Relaxed structures: Fm-3m Pd(111) on P6/mmm SrAg5(0001)

13 cells of Pd(111) on 3 of SrAg5(0001), with [13-4] along [1-100]; the film is strained by −0.7% and −0.7% in the plane and +0.8% along its normal. The learned potential PET-MAD placed the film on the substrate, for up to three pairs of terminations. DFT then relaxed up to 6 Å on each side of the interface, with the rest of the substrate held and the rest of the film rigid, and the same atoms of each slab alone.

The interface (Ag45Pd78Sr9), relaxed in r2SCAN+rVV10:
132
Lattice="0 9.8673 0 -8.5453 -4.9336 0 0 0 38.4" pbc="T T F"
Ag -7.127 -2.464 6.707
Ag -4.277 -2.462 6.706
Ag -2.854 0.004 6.708
Ag -7.126 2.471 6.706
Ag -4.279 2.469 6.707
Ag -1.429 2.471 6.706
Ag -5.702 4.938 6.708
Ag -0.006 4.938 6.708
Ag -1.43 7.403 6.707
Sr -8.542 -4.931 8.841
Sr -5.693 0.002 8.841
Sr -2.845 4.936 8.841
Ag -5.696 -3.284 8.961
Ag -8.541 -1.641 8.962
Ag -2.845 -1.641 8.962
Ag -2.848 1.65 8.961
Ag -5.693 3.293 8.962
Ag 0.001 6.583 8.961
Ag -7.121 -2.467 11.221
Ag -4.273 -2.467 11.221
Ag -2.848 0 11.221
Ag -7.121 2.467 11.221
Ag -4.273 2.467 11.221
Ag -1.424 2.467 11.221
Ag -5.697 4.934 11.221
Ag 0 4.934 11.221
Ag -1.424 7.4 11.221
Ag -5.707 -3.285 13.494
Ag -2.851 -1.639 13.501
Sr -5.693 -0.012 13.496
Sr -0.002 0.006 13.45
Ag -8.512 1.645 13.524
Ag -2.87 1.641 13.518
Ag -5.694 3.255 13.526
Ag -0.003 3.314 13.509
Sr -2.85 4.939 13.457
Ag -1.416 2.449 15.744
Ag -5.684 4.944 15.738
Ag -4.294 -2.463 15.761
Ag -7.124 -2.445 15.783
Ag -8.53 0.011 15.826
Ag -2.866 -0.026 15.801
Ag -1.433 7.396 15.753
Ag -4.261 2.447 15.859
Ag -7.102 2.47 15.851
Sr -8.502 4.886 17.765
Sr -2.798 4.879 17.766
Sr -5.735 0.094 17.925
Ag -5.735 -3.276 18.067
Ag -2.633 1.53 18.1
Ag -0.06 3.213 18.09
Ag -5.6 3.534 18.118
Ag -0.146 6.677 18.117
Ag -2.919 8.062 18.081
Pd -0.787 1.244 20.302
Pd -6.695 5.314 20.295
Pd -2.065 6.496 20.291
Pd -4.629 -2.556 20.362
Pd -7.263 -1.905 20.365
Pd -2.719 -0.604 20.404
Pd -7.997 0.692 20.427
Pd -1.482 3.834 20.354
Pd -4.123 4.614 20.361
Pd -0.138 8.366 20.357
Pd -3.499 2 20.5
Pd -6.112 2.625 20.496
Pd -5.352 0.036 20.631
Pd -6.225 -3.015 22.644
Pd -8.216 4.967 22.616
Pd -3.603 6.102 22.646
Pd -4.239 -1.128 22.748
Pd -6.929 -0.379 22.747
Pd -2.29 0.809 22.693
Pd -7.592 2.283 22.714
Pd -0.328 2.684 22.657
Pd -2.969 3.469 22.699
Pd -5.605 4.208 22.691
Pd -1.013 5.335 22.664
Pd -1.641 8.002 22.661
Pd -4.94 1.564 22.795
Pd -7.771 -3.427 24.923
Pd -1.19 -0.387 24.935
Pd -7.123 3.792 24.944
Pd -2.521 4.931 24.949
Pd -5.142 5.692 24.939
Pd -5.801 -1.537 24.967
Pd -8.447 -0.774 24.956
Pd -3.818 0.37 24.984
Pd -6.47 1.126 24.986
Pd -1.857 2.273 24.953
Pd -4.488 3.042 24.979
Pd -0.551 6.816 24.952
Pd -3.16 7.575 24.953
Pd -7.327 -1.954 27.212
Pd -2.725 -0.816 27.212
Pd -5.355 -0.057 27.212
Pd -7.984 0.702 27.212
Pd -0.753 1.082 27.212
Pd -3.383 1.841 27.212
Pd -6.012 2.6 27.212
Pd -1.411 3.738 27.212
Pd -4.04 4.497 27.212
Pd -6.669 5.256 27.212
Pd -2.068 6.395 27.212
Pd -4.697 7.154 27.212
Pd -0.096 8.293 27.212
Pd -6.23 -3.095 29.456
Pd -4.258 -1.198 29.456
Pd -6.888 -0.439 29.456
Pd -2.286 0.7 29.456
Pd -4.916 1.459 29.456
Pd -7.545 2.218 29.456
Pd -0.314 2.597 29.456
Pd -2.944 3.356 29.456
Pd -5.573 4.115 29.456
Pd -8.202 4.874 29.456
Pd -0.972 5.254 29.456
Pd -3.601 6.013 29.456
Pd -1.629 7.91 29.456
Pd -7.762 -3.472 31.728
Pd -5.79 -1.575 31.728
Pd -8.419 -0.816 31.728
Pd -1.189 -0.436 31.728
Pd -3.818 0.323 31.728
Pd -6.448 1.082 31.728
Pd -1.846 2.22 31.728
Pd -4.476 2.979 31.728
Pd -7.105 3.738 31.728
Pd -2.504 4.877 31.728
Pd -5.133 5.636 31.728
Pd -0.532 6.774 31.728
Pd -3.161 7.533 31.728

The strained slab of Fm-3m Pd(111) alone (Pd78), relaxed in r2SCAN+rVV10:
78
Lattice="0 9.8673 0 -8.5453 -4.9336 0 0 0 25.6" pbc="T T F"
Pd -4.719 -2.635 7.165
Pd -7.35 -1.876 7.165
Pd -2.747 -0.737 7.165
Pd -5.376 0.022 7.166
Pd -8.007 0.78 7.166
Pd -0.776 1.16 7.165
Pd -3.405 1.92 7.166
Pd -6.034 2.679 7.165
Pd -1.433 3.817 7.165
Pd -4.062 4.576 7.165
Pd -6.691 5.336 7.164
Pd -2.09 6.473 7.166
Pd -0.118 8.371 7.165
Pd -6.254 -3.012 9.436
Pd -4.283 -1.115 9.437
Pd -6.912 -0.356 9.437
Pd -2.311 0.783 9.437
Pd -4.94 1.541 9.437
Pd -7.569 2.3 9.436
Pd -0.339 2.68 9.436
Pd -2.968 3.439 9.437
Pd -5.597 4.198 9.437
Pd -8.226 4.957 9.436
Pd -0.996 5.337 9.437
Pd -3.625 6.096 9.437
Pd -1.653 7.994 9.437
Pd -7.789 -3.391 11.677
Pd -5.817 -1.494 11.678
Pd -8.447 -0.735 11.678
Pd -1.215 -0.355 11.677
Pd -3.845 0.404 11.678
Pd -6.475 1.163 11.678
Pd -1.873 2.301 11.677
Pd -4.503 3.061 11.678
Pd -7.131 3.82 11.677
Pd -2.531 4.958 11.678
Pd -5.16 5.718 11.677
Pd -0.558 6.856 11.678
Pd -3.188 7.615 11.678
Pd -4.721 -2.632 13.92
Pd -7.35 -1.873 13.92
Pd -2.749 -0.734 13.92
Pd -5.378 0.025 13.92
Pd -8.008 0.784 13.92
Pd -0.777 1.163 13.92
Pd -3.406 1.922 13.92
Pd -6.035 2.681 13.92
Pd -1.434 3.82 13.92
Pd -4.064 4.579 13.92
Pd -6.693 5.338 13.92
Pd -2.091 6.476 13.92
Pd -0.119 8.374 13.92
Pd -6.254 -3.014 16.164
Pd -4.282 -1.117 16.164
Pd -6.911 -0.358 16.164
Pd -2.31 0.781 16.164
Pd -4.939 1.54 16.164
Pd -7.569 2.299 16.164
Pd -0.338 2.678 16.164
Pd -2.967 3.437 16.164
Pd -5.597 4.197 16.164
Pd -8.226 4.955 16.164
Pd -0.995 5.335 16.164
Pd -3.625 6.094 16.164
Pd -1.653 7.992 16.164
Pd -7.786 -3.391 18.436
Pd -5.814 -1.494 18.436
Pd -8.443 -0.735 18.436
Pd -1.212 -0.355 18.436
Pd -3.842 0.404 18.436
Pd -6.471 1.163 18.436
Pd -1.87 2.302 18.436
Pd -4.499 3.061 18.436
Pd -7.128 3.82 18.436
Pd -2.527 4.958 18.436
Pd -5.157 5.717 18.436
Pd -0.555 6.856 18.436
Pd -3.184 7.615 18.436

The interface (Ag45Pd78Sr9), relaxed in r2SCAN+rVV10:
132
Lattice="0 9.8673 0 -8.5453 -4.9336 0 0 0 38.4" pbc="T T F"
Ag -5.697 -3.281 6.71
Ag -2.851 -1.643 6.706
Ag -2.848 1.652 6.71
Ag -5.699 3.29 6.706
Ag -0.002 3.29 6.706
Ag 0 6.586 6.71
Sr -8.544 -4.929 6.945
Sr -5.695 0.004 6.945
Sr -2.847 4.938 6.945
Ag -7.121 -2.467 9.018
Ag -4.273 -2.467 9.018
Ag -2.851 -0.002 9.017
Ag -7.122 2.467 9.018
Ag -4.272 2.467 9.018
Ag -1.425 2.467 9.018
Ag -5.7 4.931 9.017
Ag -0.003 4.931 9.017
Ag -1.424 7.401 9.018
Ag -5.697 -3.289 11.301
Ag -2.848 -1.645 11.301
Sr -5.697 0 11.301
Sr 0 0 11.301
Ag -2.848 1.644 11.301
Ag -5.697 3.289 11.301
Ag 0 3.289 11.301
Sr -2.848 4.934 11.301
Ag 0 6.578 11.301
Ag -7.12 -2.468 13.558
Ag -4.265 -2.462 13.563
Ag -2.851 0.007 13.588
Ag -7.118 2.474 13.58
Ag -4.269 2.468 13.589
Ag -1.425 2.463 13.586
Ag -5.688 4.933 13.569
Ag 0 4.934 13.576
Ag -1.423 7.41 13.58
Ag -5.685 -3.267 15.797
Ag -8.514 -1.663 15.819
Ag -2.865 -1.637 15.838
Ag -8.542 1.648 15.821
Ag -5.691 3.31 15.838
Ag -2.851 1.649 15.862
Sr -0.032 0.002 16.233
Sr -2.821 4.908 16.223
Sr -5.677 0.058 16.327
Ag -7.062 -2.467 18.085
Ag -4.283 -2.473 18.094
Ag -8.376 -0.028 18.054
Ag -2.92 0.003 18.127
Ag -1.333 2.384 18.119
Ag -4.218 2.618 18.131
Ag -7.248 2.656 18.074
Ag -5.711 4.996 18.076
Ag -1.525 7.202 18.079
Pd -6.31 -0.545 20.161
Pd -7.601 4.788 20.198
Pd -3.021 5.927 20.226
Pd -5.651 -3.199 20.37
Pd -8.312 -2.363 20.432
Pd -3.62 -1.295 20.432
Pd -1.644 0.645 20.413
Pd -4.323 1.286 20.436
Pd -2.412 3.299 20.407
Pd -4.998 3.972 20.438
Pd -0.443 5.222 20.549
Pd -0.973 7.875 20.534
Pd -6.933 2.059 20.573
Pd -7.164 -3.57 22.633
Pd -5.199 -1.676 22.628
Pd -4.532 5.54 22.638
Pd -7.804 -0.902 22.681
Pd -3.184 0.207 22.707
Pd -5.833 0.935 22.715
Pd -1.256 2.15 22.702
Pd -3.9 2.855 22.704
Pd -6.516 3.655 22.698
Pd -1.945 4.779 22.71
Pd -2.562 7.413 22.683
Pd -0.556 9.368 22.703
Pd -8.48 1.75 22.791
Pd -6.708 -2.085 24.927
Pd -4.734 -0.205 24.949
Pd -0.132 0.965 24.948
Pd -3.444 4.361 24.948
Pd -6.059 5.134 24.932
Pd -4.088 7.017 24.928
Pd -2.103 -0.954 24.957
Pd -7.366 0.562 24.974
Pd -2.77 1.706 24.961
Pd -5.406 2.462 24.962
Pd -8.025 3.24 24.976
Pd -0.798 3.614 24.957
Pd -1.468 6.259 24.973
Pd -8.236 -2.507 27.21
Pd -3.635 -1.368 27.21
Pd -6.264 -0.609 27.21
Pd -1.663 0.53 27.21
Pd -4.293 1.288 27.21
Pd -6.922 2.048 27.21
Pd -2.321 3.186 27.21
Pd -4.95 3.945 27.21
Pd -7.579 4.704 27.21
Pd -0.349 5.084 27.21
Pd -2.978 5.843 27.21
Pd -5.607 6.602 27.21
Pd -1.006 7.74 27.21
Pd -7.14 -3.648 29.454
Pd -5.168 -1.75 29.454
Pd -7.798 -0.991 29.454
Pd -3.196 0.147 29.454
Pd -5.826 0.906 29.454
Pd -8.455 1.665 29.454
Pd -1.224 2.045 29.454
Pd -3.854 2.804 29.454
Pd -6.483 3.563 29.454
Pd -1.882 4.701 29.454
Pd -4.511 5.46 29.454
Pd -2.539 7.358 29.454
Pd -0.567 9.255 29.454
Pd -6.7 -2.127 31.726
Pd -2.099 -0.989 31.726
Pd -4.728 -0.23 31.726
Pd -7.357 0.529 31.726
Pd -0.127 0.909 31.726
Pd -2.756 1.668 31.726
Pd -5.386 2.427 31.726
Pd -8.015 3.186 31.726
Pd -0.784 3.566 31.726
Pd -3.414 4.324 31.726
Pd -6.043 5.083 31.726
Pd -1.442 6.222 31.726
Pd -4.071 6.981 31.726
